Relaxed structures from a DFT study of these cases:
- (cyclopentadienyl)tris(dimethylamido)hafnium adsorbed on a full inhibitor layer of trichloro(propyl)silane (bound by Si(nPr)Cl3 → SiC3H7Cl* + 2 Cl*; 1.3 per nm²) on bare Ru(0001)
- the reaction HfCp(NMe2)3 → C11H22HfN3* + H* (by C-H scission; HfCp(NMe2)3 = (cyclopentadienyl)tris(dimethylamido)hafnium) at a full inhibitor layer of trichloro(propyl)silane (bound by Si(nPr)Cl3 → SiC3H7Cl* + 2 Cl*; 1.3 per nm²) on bare Ru(0001)
- (cyclopentadienyl)tris(dimethylamido)hafnium adsorbed on a full inhibitor layer of trichloro(propyl)silane (bound by Si(nPr)Cl3 → SiC3H7Cl* + 2 Cl*; 1.3 per nm²), less one molecule per cell, on bare Ru(0001)
- the reaction HfCp(NMe2)3 → C11H22HfN3* + H* (by C-H scission; HfCp(NMe2)3 = (cyclopentadienyl)tris(dimethylamido)hafnium) at a full inhibitor layer of trichloro(propyl)silane (bound by Si(nPr)Cl3 → SiC3H7Cl* + 2 Cl*; 1.3 per nm²), less one molecule per cell, on bare Ru(0001)

They can include metastable forms and reference structures, such as a clean host or a free molecule. Learned potentials proposed many of the starting structures, and made any amorphous part.

A slab (C17Cl6H37HfN3Ru100Si2), relaxed in r2SCAN+rVV10 with the first 50 atoms held:
166
Lattice="13.485 0 0 -6.7425 11.6784 0 0 0 27.5" pbc="T T F"
Ru 0 1.557 6
Ru 2.697 1.557 6
Ru 5.394 1.557 6
Ru 8.091 1.557 6
Ru 10.788 1.557 6
Ru -1.349 3.893 6
Ru 1.348 3.893 6
Ru 4.045 3.893 6
Ru 6.742 3.893 6
Ru 9.439 3.893 6
Ru -2.697 6.229 6
Ru 0 6.229 6
Ru 2.697 6.229 6
Ru 5.394 6.229 6
Ru 8.091 6.229 6
Ru -4.046 8.564 6
Ru -1.349 8.564 6
Ru 1.348 8.564 6
Ru 4.045 8.564 6
Ru 6.742 8.564 6
Ru -5.394 10.9 6
Ru -2.697 10.9 6
Ru 0 10.9 6
Ru 2.697 10.9 6
Ru 5.394 10.9 6
Ru 1.348 0.779 8.126
Ru 4.045 0.779 8.126
Ru 6.742 0.779 8.126
Ru 9.439 0.779 8.126
Ru 12.136 0.779 8.126
Ru 0 3.114 8.126
Ru 2.697 3.114 8.126
Ru 5.394 3.114 8.126
Ru 8.091 3.114 8.126
Ru 10.788 3.114 8.126
Ru -1.349 5.45 8.126
Ru 1.348 5.45 8.126
Ru 4.045 5.45 8.126
Ru 6.742 5.45 8.126
Ru 9.439 5.45 8.126
Ru -2.697 7.786 8.126
Ru 0 7.786 8.126
Ru 2.697 7.786 8.126
Ru 5.394 7.786 8.126
Ru 8.091 7.786 8.126
Ru -4.046 10.121 8.126
Ru -1.349 10.121 8.126
Ru 1.348 10.121 8.126
Ru 4.045 10.121 8.126
Ru 6.742 10.121 8.126
Ru 5.393 1.549 10.239
Ru 0.011 1.562 10.249
Ru -1.349 3.901 10.237
Ru 1.344 3.903 10.244
Ru 4.058 3.893 10.246
Ru 0 6.237 10.229
Ru 8.095 6.228 10.234
Ru 4.036 8.561 10.241
Ru -5.385 10.901 10.234
Ru -2.696 10.896 10.241
Ru -0.007 10.908 10.237
Ru 5.398 10.899 10.226
Ru 8.098 1.547 10.273
Ru 10.785 1.541 10.267
Ru 2.695 1.557 10.258
Ru 6.756 3.888 10.255
Ru 9.443 3.887 10.258
Ru -2.696 6.224 10.262
Ru 2.699 6.229 10.251
Ru 5.389 6.226 10.253
Ru -4.04 8.555 10.278
Ru -1.341 8.556 10.272
Ru 1.359 8.563 10.254
Ru 6.734 8.568 10.253
Ru 2.698 10.904 10.254
Ru 1.352 0.745 12.295
Ru 6.729 0.771 12.349
Ru 12.143 0.794 12.279
Ru -0.019 3.114 12.294
Ru 2.667 3.138 12.269
Ru 5.393 3.108 12.289
Ru 8.123 3.144 12.292
Ru 10.799 3.109 12.311
Ru 4.014 5.45 12.295
Ru 9.412 5.421 12.335
Ru -1.316 5.465 12.319
Ru 1.339 5.46 12.301
Ru 6.755 5.462 12.31
Ru 0.026 7.804 12.295
Ru 2.694 7.802 12.309
Ru 5.392 7.788 12.307
Ru 8.072 7.76 12.288
Ru -4.066 10.131 12.295
Ru -1.329 10.096 12.275
Ru 1.313 10.092 12.34
Ru 4.094 10.103 12.3
Ru 6.746 10.141 12.299
Ru 4.057 0.783 12.378
Ru 9.439 0.783 12.378
Ru -2.689 7.812 12.37
Si -2.685 5.761 14.197
Si 2.756 10.251 14.195
Cl -1.191 2.267 14.258
Cl 2.618 4.705 14.271
Cl 6.698 7.01 14.266
Cl -5.404 10.91 14.284
C 4.129 1.703 14.439
C 6.474 2.004 14.412
C 5.201 2.731 14.409
C 4.747 0.394 14.509
C 6.207 0.585 14.512
H 3.114 1.918 14.741
H 7.421 2.457 14.687
H 2.971 7.521 14.671
H 5.072 3.732 14.809
Cl -2.685 7.953 14.885
H -2.477 11.176 14.882
H 0.162 11.525 14.87
Cl 9.475 0.688 14.965
H 0.581 8.156 15.287
H 10.487 3.928 15.733
H 0.998 6.506 15.74
C 2.69 7.864 15.691
C 3.01 9.349 15.836
H -0.548 4.66 15.927
C -2.683 4.965 15.904
C 1.225 7.553 15.938
H 4.063 9.516 16.089
H 7.834 4.31 16.211
H 6.105 4.625 16.419
H 3.325 7.264 16.352
H 1.668 2.611 16.502
H 10.028 5.442 16.517
C -1.33 4.994 16.618
H 2.413 9.807 16.631
H 2.391 1.007 16.718
Hf 5.278 1.74 16.718
H -0.429 9.909 16.842
C 6.996 4.238 16.921
H -1.084 6.027 16.882
H 0.953 7.775 16.974
H 0.635 11.322 16.988
C 2.294 1.999 17.171
N 3.592 2.611 17.401
N 6.799 2.88 17.401
H 2.863 4.596 17.382
C -0.186 10.781 17.468
H 8.863 2.437 17.576
H -1.508 3.073 17.598
N -1.337 11.642 17.669
H 7.213 4.919 17.755
C -1.316 4.116 17.863
H -2.74 10.069 17.86
C 3.451 3.917 18.017
H 1.743 1.873 18.113
C 7.941 2.431 18.176
H 4.428 4.366 18.195
H -0.35 4.162 18.371
H 0.195 10.403 18.428
C -2.383 10.956 18.403
H 7.781 1.42 18.55
H -2.087 4.426 18.574
H -3.231 11.619 18.577
H 8.108 3.088 19.041
H 2.934 3.841 18.984
H -2.016 10.617 19.381

A slab (C17Cl6H37HfN3Ru100Si2), relaxed in r2SCAN+rVV10 with the first 50 atoms held:
166
Lattice="13.485 0 0 -6.7425 11.6784 0 0 0 27.5" pbc="T T F"
Ru 0 1.557 6
Ru 2.697 1.557 6
Ru 5.394 1.557 6
Ru 8.091 1.557 6
Ru 10.788 1.557 6
Ru -1.349 3.893 6
Ru 1.348 3.893 6
Ru 4.045 3.893 6
Ru 6.742 3.893 6
Ru 9.439 3.893 6
Ru -2.697 6.229 6
Ru 0 6.229 6
Ru 2.697 6.229 6
Ru 5.394 6.229 6
Ru 8.091 6.229 6
Ru -4.046 8.564 6
Ru -1.349 8.564 6
Ru 1.348 8.564 6
Ru 4.045 8.564 6
Ru 6.742 8.564 6
Ru -5.394 10.9 6
Ru -2.697 10.9 6
Ru 0 10.9 6
Ru 2.697 10.9 6
Ru 5.394 10.9 6
Ru 1.348 0.779 8.126
Ru 4.045 0.779 8.126
Ru 6.742 0.779 8.126
Ru 9.439 0.779 8.126
Ru 12.136 0.779 8.126
Ru 0 3.114 8.126
Ru 2.697 3.114 8.126
Ru 5.394 3.114 8.126
Ru 8.091 3.114 8.126
Ru 10.788 3.114 8.126
Ru -1.349 5.45 8.126
Ru 1.348 5.45 8.126
Ru 4.045 5.45 8.126
Ru 6.742 5.45 8.126
Ru 9.439 5.45 8.126
Ru -2.697 7.786 8.126
Ru 0 7.786 8.126
Ru 2.697 7.786 8.126
Ru 5.394 7.786 8.126
Ru 8.091 7.786 8.126
Ru -4.046 10.121 8.126
Ru -1.349 10.121 8.126
Ru 1.348 10.121 8.126
Ru 4.045 10.121 8.126
Ru 6.742 10.121 8.126
Ru 0.011 1.563 10.248
Ru 5.393 1.55 10.239
Ru -1.349 3.901 10.237
Ru 1.344 3.904 10.243
Ru 4.059 3.892 10.246
Ru 0 6.237 10.229
Ru 8.096 6.229 10.234
Ru 4.035 8.561 10.241
Ru -5.385 10.901 10.234
Ru -2.696 10.896 10.241
Ru -0.006 10.909 10.236
Ru 5.398 10.9 10.225
Ru 8.098 1.548 10.272
Ru 10.786 1.542 10.267
Ru 2.695 1.558 10.257
Ru 6.755 3.888 10.255
Ru 9.442 3.887 10.258
Ru -2.696 6.224 10.262
Ru 2.699 6.23 10.251
Ru 5.39 6.226 10.253
Ru -4.041 8.555 10.278
Ru -1.341 8.556 10.271
Ru 1.36 8.562 10.254
Ru 6.734 8.569 10.253
Ru 2.698 10.904 10.254
Ru 1.352 0.747 12.295
Ru 6.727 0.771 12.349
Ru 12.143 0.795 12.279
Ru -0.019 3.115 12.294
Ru 2.666 3.14 12.269
Ru 5.393 3.108 12.292
Ru 8.123 3.144 12.293
Ru 10.798 3.109 12.311
Ru 9.413 5.421 12.338
Ru -1.313 5.465 12.317
Ru 1.338 5.461 12.301
Ru 4.015 5.451 12.294
Ru 6.754 5.463 12.31
Ru 0.027 7.804 12.294
Ru 2.696 7.801 12.309
Ru 5.391 7.788 12.307
Ru 8.071 7.76 12.288
Ru -4.067 10.131 12.294
Ru -1.329 10.096 12.274
Ru 1.313 10.092 12.343
Ru 4.095 10.104 12.299
Ru 6.745 10.141 12.299
Ru 4.054 0.782 12.375
Ru 9.438 0.783 12.378
Ru -2.689 7.814 12.37
Si -2.68 5.784 14.192
Si 2.758 10.246 14.195
Cl -1.193 2.273 14.257
Cl 2.618 4.707 14.269
Cl 6.698 7.01 14.267
Cl -5.407 10.911 14.281
C 4.127 1.699 14.439
C 6.472 2.001 14.407
C 5.199 2.727 14.412
C 4.744 0.39 14.502
C 6.205 0.58 14.502
H 3.113 1.914 14.743
H 7.418 2.453 14.684
H 3.015 7.521 14.717
H 5.07 3.726 14.817
Cl -2.668 7.985 14.879
H -2.48 11.17 14.868
H 0.16 11.52 14.863
Cl 9.469 0.693 14.956
H 0.63 8.062 15.369
H 10.516 3.964 15.747
C 2.759 7.877 15.738
C 3.044 9.373 15.846
H -0.522 4.707 15.902
C -2.658 5.004 15.905
H 1.127 6.464 15.917
C 1.313 7.53 16.041
H 4.096 9.57 16.08
H 7.993 4.151 16.298
H 6.267 4.527 16.391
H 3.431 7.309 16.392
H 1.695 2.703 16.504
H 10.059 5.484 16.523
C -1.295 5.048 16.6
H 2.449 9.833 16.64
H 2.355 1.071 16.718
Hf 5.278 1.704 16.717
H -1.049 6.086 16.845
H -0.551 9.842 16.761
C 7.11 4.116 16.954
H 0.559 11.214 16.963
H 1.055 7.806 17.068
C 2.297 2.066 17.172
N 3.619 2.626 17.402
N 6.836 2.77 17.429
H 2.974 4.64 17.368
C -0.287 10.687 17.415
H -1.449 3.14 17.61
N -1.41 11.582 17.629
H 8.872 2.243 17.681
H -2.875 10.056 17.749
H 7.297 4.799 17.794
C -1.26 4.188 17.857
C 3.529 3.94 18.011
H 1.743 1.962 18.115
C 7.929 2.276 18.247
H 4.523 4.349 18.193
C -2.489 10.909 18.327
H -0.287 4.247 18.353
H 0.068 10.268 18.368
H -3.312 11.597 18.52
H 7.712 1.272 18.614
H -2.023 4.505 18.573
H 3.003 3.892 18.975
H 8.09 2.926 19.117
H -2.144 10.52 19.294

A slab (C17Cl6H37HfN3Ru100Si2), relaxed in r2SCAN+rVV10 with the first 50 atoms held:
166
Lattice="13.485 0 0 -6.7425 11.6784 0 0 0 27.5" pbc="T T F"
Ru 0 1.557 6
Ru 2.697 1.557 6
Ru 5.394 1.557 6
Ru 8.091 1.557 6
Ru 10.788 1.557 6
Ru -1.349 3.893 6
Ru 1.348 3.893 6
Ru 4.045 3.893 6
Ru 6.742 3.893 6
Ru 9.439 3.893 6
Ru -2.697 6.229 6
Ru 0 6.229 6
Ru 2.697 6.229 6
Ru 5.394 6.229 6
Ru 8.091 6.229 6
Ru -4.046 8.564 6
Ru -1.349 8.564 6
Ru 1.348 8.564 6
Ru 4.045 8.564 6
Ru 6.742 8.564 6
Ru -5.394 10.9 6
Ru -2.697 10.9 6
Ru 0 10.9 6
Ru 2.697 10.9 6
Ru 5.394 10.9 6
Ru 1.348 0.779 8.126
Ru 4.045 0.779 8.126
Ru 6.742 0.779 8.126
Ru 9.439 0.779 8.126
Ru 12.136 0.779 8.126
Ru 0 3.114 8.126
Ru 2.697 3.114 8.126
Ru 5.394 3.114 8.126
Ru 8.091 3.114 8.126
Ru 10.788 3.114 8.126
Ru -1.349 5.45 8.126
Ru 1.348 5.45 8.126
Ru 4.045 5.45 8.126
Ru 6.742 5.45 8.126
Ru 9.439 5.45 8.126
Ru -2.697 7.786 8.126
Ru 0 7.786 8.126
Ru 2.697 7.786 8.126
Ru 5.394 7.786 8.126
Ru 8.091 7.786 8.126
Ru -4.046 10.121 8.126
Ru -1.349 10.121 8.126
Ru 1.348 10.121 8.126
Ru 4.045 10.121 8.126
Ru 6.742 10.121 8.126
Ru 5.384 1.546 10.245
Ru 0.004 1.56 10.231
Ru -1.358 3.894 10.235
Ru 1.333 3.904 10.239
Ru 4.048 3.89 10.248
Ru 9.442 3.888 10.25
Ru 0 6.242 10.228
Ru 5.397 6.227 10.231
Ru 8.099 6.228 10.241
Ru 4.037 8.565 10.235
Ru 6.733 8.566 10.239
Ru -0.008 10.91 10.248
Ru 2.692 10.9 10.246
Ru 5.395 10.912 10.215
Ru 2.704 1.545 10.28
Ru 8.095 1.546 10.282
Ru 10.783 1.546 10.266
Ru 6.754 3.893 10.256
Ru -2.697 6.222 10.262
Ru 2.693 6.221 10.252
Ru -4.039 8.559 10.259
Ru -1.34 8.558 10.262
Ru 1.355 8.565 10.251
Ru -5.383 10.911 10.26
Ru -2.706 10.902 10.265
Ru 1.325 0.808 12.335
Ru 6.741 0.789 12.33
Ru 12.159 0.787 12.283
Ru -0.027 3.109 12.29
Ru 5.396 3.109 12.296
Ru 8.121 3.145 12.302
Ru 10.763 3.137 12.29
Ru 2.665 3.166 12.28
Ru -1.31 5.438 12.317
Ru 1.336 5.437 12.314
Ru 9.41 5.434 12.346
Ru 4.078 5.47 12.281
Ru 6.754 5.458 12.304
Ru 0.025 7.807 12.294
Ru 2.682 7.794 12.295
Ru 5.376 7.77 12.291
Ru 8.094 7.809 12.275
Ru -4.053 10.117 12.324
Ru -1.307 10.095 12.287
Ru 1.318 10.094 12.347
Ru 4.094 10.081 12.273
Ru 6.729 10.087 12.288
Ru 4.083 0.787 12.449
Ru 9.473 0.785 12.361
Ru -2.667 7.814 12.356
H 2.734 0.059 13.373
C 5.203 1.516 14.05
Si -2.652 5.827 14.187
Si 2.772 10.079 14.195
Cl -0.111 1.564 14.258
Cl 5.491 6.315 14.275
Cl 7.922 9.236 14.254
Cl 2.103 4.38 14.374
C 5.222 2.91 14.534
C 6.435 0.93 14.612
H 4.352 3.546 14.621
H 2.681 7.301 14.64
H -0.096 11.546 14.681
Cl -2.466 8.016 14.828
Cl 9.912 0.467 14.894
H 0.407 8.266 15.175
C 7.15 1.95 15.339
C 6.432 3.129 15.288
H 9.695 3.351 15.272
H -4.937 11.456 15.509
H 11.396 3.153 15.626
H 2.359 1.434 15.728
H 0.566 6.58 15.673
C 2.434 7.689 15.653
H 6.71 4.058 15.765
C 2.958 9.115 15.804
H 8.068 1.794 15.878
C -2.825 5.154 15.937
C 0.935 7.591 15.859
C 10.482 3.641 15.981
H 4.033 9.13 16.018
C 2.24 0.469 16.239
H 2.965 7.011 16.329
H 9.793 5.664 16.376
H 4.725 4.713 16.548
H -1.949 5.471 16.516
Hf 4.964 1.379 16.605
H 2.459 9.633 16.629
H -3.798 9.637 16.813
H -0.103 10.652 16.783
N -3.236 11.669 16.754
H 0.66 7.881 16.878
H 1.504 0.615 17.045
H 3.14 4.79 17.317
H 10.038 2.046 17.392
C 10.13 3.135 17.375
C 4.164 4.403 17.427
C -3.371 10.417 17.458
H 1.35 11.385 17.493
N 4.155 2.965 17.586
H 9.183 3.561 17.717
C 0.286 11.159 17.674
H -2.401 10.07 17.817
N 6.272 0.677 17.979
H 10.899 3.415 18.099
H 4.606 4.898 18.305
H -4.038 10.521 18.329
H 0.238 10.432 18.498
H 2.277 2.956 18.57
C 3.308 2.607 18.719
H 3.285 1.526 18.87
H 7.811 1.593 19.1
C 6.75 1.315 19.186
H 6.177 2.22 19.388
H 3.681 3.067 19.646
H 6.66 0.645 20.053

A slab (C17Cl6H37HfN3Ru100Si2), relaxed in r2SCAN+rVV10 with the first 50 atoms held:
166
Lattice="13.485 0 0 -6.7425 11.6784 0 0 0 27.5" pbc="T T F"
Ru 0 1.557 6
Ru 2.697 1.557 6
Ru 5.394 1.557 6
Ru 8.091 1.557 6
Ru 10.788 1.557 6
Ru -1.349 3.893 6
Ru 1.348 3.893 6
Ru 4.045 3.893 6
Ru 6.742 3.893 6
Ru 9.439 3.893 6
Ru -2.697 6.229 6
Ru 0 6.229 6
Ru 2.697 6.229 6
Ru 5.394 6.229 6
Ru 8.091 6.229 6
Ru -4.046 8.564 6
Ru -1.349 8.564 6
Ru 1.348 8.564 6
Ru 4.045 8.564 6
Ru 6.742 8.564 6
Ru -5.394 10.9 6
Ru -2.697 10.9 6
Ru 0 10.9 6
Ru 2.697 10.9 6
Ru 5.394 10.9 6
Ru 1.348 0.779 8.126
Ru 4.045 0.779 8.126
Ru 6.742 0.779 8.126
Ru 9.439 0.779 8.126
Ru 12.136 0.779 8.126
Ru 0 3.114 8.126
Ru 2.697 3.114 8.126
Ru 5.394 3.114 8.126
Ru 8.091 3.114 8.126
Ru 10.788 3.114 8.126
Ru -1.349 5.45 8.126
Ru 1.348 5.45 8.126
Ru 4.045 5.45 8.126
Ru 6.742 5.45 8.126
Ru 9.439 5.45 8.126
Ru -2.697 7.786 8.126
Ru 0 7.786 8.126
Ru 2.697 7.786 8.126
Ru 5.394 7.786 8.126
Ru 8.091 7.786 8.126
Ru -4.046 10.121 8.126
Ru -1.349 10.121 8.126
Ru 1.348 10.121 8.126
Ru 4.045 10.121 8.126
Ru 6.742 10.121 8.126
Ru 0.005 1.558 10.236
Ru -1.358 3.894 10.232
Ru 1.335 3.907 10.238
Ru 4.045 3.896 10.246
Ru 9.441 3.888 10.25
Ru 0.005 6.246 10.219
Ru 5.397 6.228 10.233
Ru 8.096 6.229 10.242
Ru 1.355 8.569 10.249
Ru 4.037 8.566 10.236
Ru 6.735 8.566 10.239
Ru -0.008 10.909 10.241
Ru 2.693 10.901 10.247
Ru 5.394 10.91 10.215
Ru 2.706 1.546 10.272
Ru 5.378 1.541 10.258
Ru 8.093 1.546 10.28
Ru 10.783 1.544 10.266
Ru 6.752 3.895 10.256
Ru -2.698 6.225 10.256
Ru 2.693 6.223 10.253
Ru -4.035 8.56 10.268
Ru -1.341 8.56 10.264
Ru -5.383 10.911 10.252
Ru -2.703 10.9 10.259
Ru 1.331 0.803 12.308
Ru 6.745 0.791 12.329
Ru 12.16 0.786 12.285
Ru -0.026 3.103 12.287
Ru 5.392 3.113 12.288
Ru 8.118 3.142 12.302
Ru 10.765 3.133 12.287
Ru 2.667 3.157 12.279
Ru -1.305 5.439 12.29
Ru 1.334 5.439 12.312
Ru 9.418 5.42 12.346
Ru 4.076 5.477 12.28
Ru 6.755 5.459 12.307
Ru 0.018 7.814 12.292
Ru 2.68 7.799 12.293
Ru 5.375 7.775 12.291
Ru 8.101 7.807 12.278
Ru -4.068 10.117 12.334
Ru -1.298 10.078 12.308
Ru 1.314 10.103 12.348
Ru 4.094 10.087 12.281
Ru 6.74 10.096 12.279
Ru 9.47 0.79 12.365
Ru -2.668 7.784 12.362
Ru 4.059 0.812 12.46
H -2.672 10.898 13.352
C 5.143 1.577 14.059
Si -2.609 5.555 14.205
Cl 7.955 9.292 14.247
Si 2.768 10.147 14.195
Cl -0.092 1.561 14.257
Cl 5.485 6.335 14.281
Cl 2.086 4.403 14.378
C 5.179 2.974 14.514
C 6.378 0.985 14.595
H 4.325 3.628 14.612
H 2.641 7.369 14.666
H -0.19 11.598 14.706
Cl 9.915 0.547 14.907
Cl -2.617 7.669 14.911
H 0.343 8.343 15.085
H -4.427 11.662 15.069
C 6.409 3.199 15.228
C 7.119 2.011 15.291
H 2.514 1.649 15.604
H 11.266 3.619 15.594
H 0.48 6.667 15.622
H 6.701 4.146 15.655
H 8.817 4.167 15.72
C 2.351 7.771 15.661
H 8.059 1.864 15.794
C -2.588 4.625 15.839
C 0.842 7.681 15.804
C 2.88 9.196 15.822
C 2.439 0.613 15.96
H 3.944 9.204 16.084
H 2.844 7.097 16.37
H -3.345 9.837 16.444
C 9.512 4.531 16.481
H -1.856 5.08 16.515
H 1.517 0.543 16.556
H 2.35 9.728 16.618
N 3.6 0.238 16.736
Hf 5.03 1.641 16.75
H 9.164 5.532 16.758
H 0.523 7.989 16.804
H 0.196 11.044 16.854
H 4.601 5.251 17.281
C -3.228 10.57 17.252
H 9.813 2.602 17.423
H 2.29 4.18 17.447
N 4.158 3.211 17.678
C 9.477 3.608 17.693
H 8.246 0.081 17.812
H 5.985 4.265 17.791
H -2.33 10.321 17.819
C 0.438 11.479 17.828
H 2.205 2.463 17.879
C 4.912 4.423 17.937
H -4.095 10.46 17.919
C 2.764 3.384 18.039
N 6.331 0.936 18.128
H 8.466 3.525 18.101
H 10.132 3.972 18.488
H 0.317 10.682 18.576
H 4.776 4.754 18.977
H 2.668 3.658 19.099
C 6.596 1.455 19.454
H 7.649 1.755 19.566
H 5.966 2.32 19.659
H 6.392 0.696 20.223

A slab (C14Cl3H30HfN3Ru100Si), relaxed in r2SCAN+rVV10 with the first 50 atoms held:
152
Lattice="13.485 0 0 -6.7425 11.6784 0 0 0 27.5" pbc="T T F"
Ru 0 1.557 6
Ru 2.697 1.557 6
Ru 5.394 1.557 6
Ru 8.091 1.557 6
Ru 10.788 1.557 6
Ru -1.349 3.893 6
Ru 1.348 3.893 6
Ru 4.045 3.893 6
Ru 6.742 3.893 6
Ru 9.439 3.893 6
Ru -2.697 6.229 6
Ru 0 6.229 6
Ru 2.697 6.229 6
Ru 5.394 6.229 6
Ru 8.091 6.229 6
Ru -4.046 8.564 6
Ru -1.349 8.564 6
Ru 1.348 8.564 6
Ru 4.045 8.564 6
Ru 6.742 8.564 6
Ru -5.394 10.9 6
Ru -2.697 10.9 6
Ru 0 10.9 6
Ru 2.697 10.9 6
Ru 5.394 10.9 6
Ru 1.348 0.779 8.126
Ru 4.045 0.779 8.126
Ru 6.742 0.779 8.126
Ru 9.439 0.779 8.126
Ru 12.136 0.779 8.126
Ru 0 3.114 8.126
Ru 2.697 3.114 8.126
Ru 5.394 3.114 8.126
Ru 8.091 3.114 8.126
Ru 10.788 3.114 8.126
Ru -1.349 5.45 8.126
Ru 1.348 5.45 8.126
Ru 4.045 5.45 8.126
Ru 6.742 5.45 8.126
Ru 9.439 5.45 8.126
Ru -2.697 7.786 8.126
Ru 0 7.786 8.126
Ru 2.697 7.786 8.126
Ru 5.394 7.786 8.126
Ru 8.091 7.786 8.126
Ru -4.046 10.121 8.126
Ru -1.349 10.121 8.126
Ru 1.348 10.121 8.126
Ru 4.045 10.121 8.126
Ru 6.742 10.121 8.126
Ru 0.002 1.56 10.249
Ru 1.358 3.891 10.25
Ru -2.694 6.235 10.249
Ru 1.35 8.565 10.234
Ru 4.04 8.557 10.233
Ru 6.746 8.566 10.219
Ru -5.395 10.907 10.245
Ru -2.698 10.919 10.249
Ru -0.007 10.911 10.22
Ru 5.404 10.909 10.225
Ru 8.089 1.548 10.264
Ru 10.786 1.549 10.263
Ru 2.713 1.568 10.276
Ru 5.371 1.569 10.278
Ru -1.347 3.893 10.26
Ru 4.04 3.878 10.273
Ru 6.731 3.884 10.251
Ru 9.435 3.89 10.253
Ru 0.001 6.228 10.267
Ru 2.696 6.217 10.251
Ru 5.384 6.227 10.25
Ru 8.093 6.234 10.273
Ru -4.044 8.557 10.264
Ru -1.35 8.56 10.254
Ru 2.693 10.896 10.256
Ru 1.306 0.764 12.269
Ru 6.754 0.753 12.268
Ru 12.17 0.771 12.281
Ru 0.001 3.088 12.285
Ru 8.079 3.1 12.277
Ru 10.8 3.121 12.299
Ru 6.737 5.449 12.272
Ru -1.357 5.468 12.315
Ru 1.347 5.487 12.292
Ru 4.029 5.501 12.275
Ru 9.461 5.456 12.307
Ru -2.681 7.801 12.291
Ru 0.007 7.805 12.298
Ru 2.699 7.774 12.295
Ru 5.385 7.8 12.308
Ru 8.09 7.797 12.315
Ru -4.029 10.114 12.279
Ru -1.328 10.086 12.281
Ru 1.302 10.112 12.342
Ru 4.063 10.112 12.294
Ru 6.733 10.123 12.314
Ru 9.444 0.792 12.367
Ru 5.423 3.142 12.436
Ru 4.057 0.733 12.461
Ru 2.653 3.142 12.48
Si 2.723 10.337 14.185
Cl -2.699 4.674 14.278
H 6.837 5.346 14.304
Cl 6.754 8.552 14.279
H -3.898 10.127 14.337
H 0.05 3.239 14.375
H 7.977 3.275 14.354
H 1.286 5.316 14.422
H -1.53 10.146 14.473
N 4.011 0.222 14.601
N 2.17 3.38 14.62
N 5.854 3.459 14.562
H 5.063 5.438 14.65
H -4.845 11.62 14.685
H 0.866 1.702 14.801
H 7.112 1.759 14.761
Cl 9.688 0.815 14.911
C 7.118 2.834 14.93
C 5.975 4.879 14.866
H 3.014 5.316 14.872
C -3.913 11.099 14.906
H -0.632 11.632 14.859
Hf 4.033 2.353 15.019
C 0.886 2.778 14.967
C 2.076 4.783 15.013
H 2.556 7.585 14.999
C -1.575 11.112 15.029
H 0.258 8.567 15.089
H 6.262 5.061 15.911
H 0.304 7.031 15.949
C 2.206 8.106 15.907
C 2.743 9.538 15.903
H 0.609 2.996 16.007
H 7.391 3.03 15.976
C 0.686 8.054 15.958
H -3.93 10.763 15.951
H 1.748 4.882 16.056
H -1.652 10.832 16.089
H 3.79 9.574 16.227
H 2.177 10.169 16.597
H 2.629 7.554 16.755
H 0.31 8.547 16.86
H 6.07 1.119 17.255
C 3.841 1.191 17.34
C 5.158 1.698 17.273
C 5.069 3.105 17.318
H 5.903 3.786 17.345
H 3.569 0.15 17.392
C 2.946 2.274 17.37
C 3.714 3.469 17.352
H 3.336 4.477 17.418
H 1.874 2.2 17.455
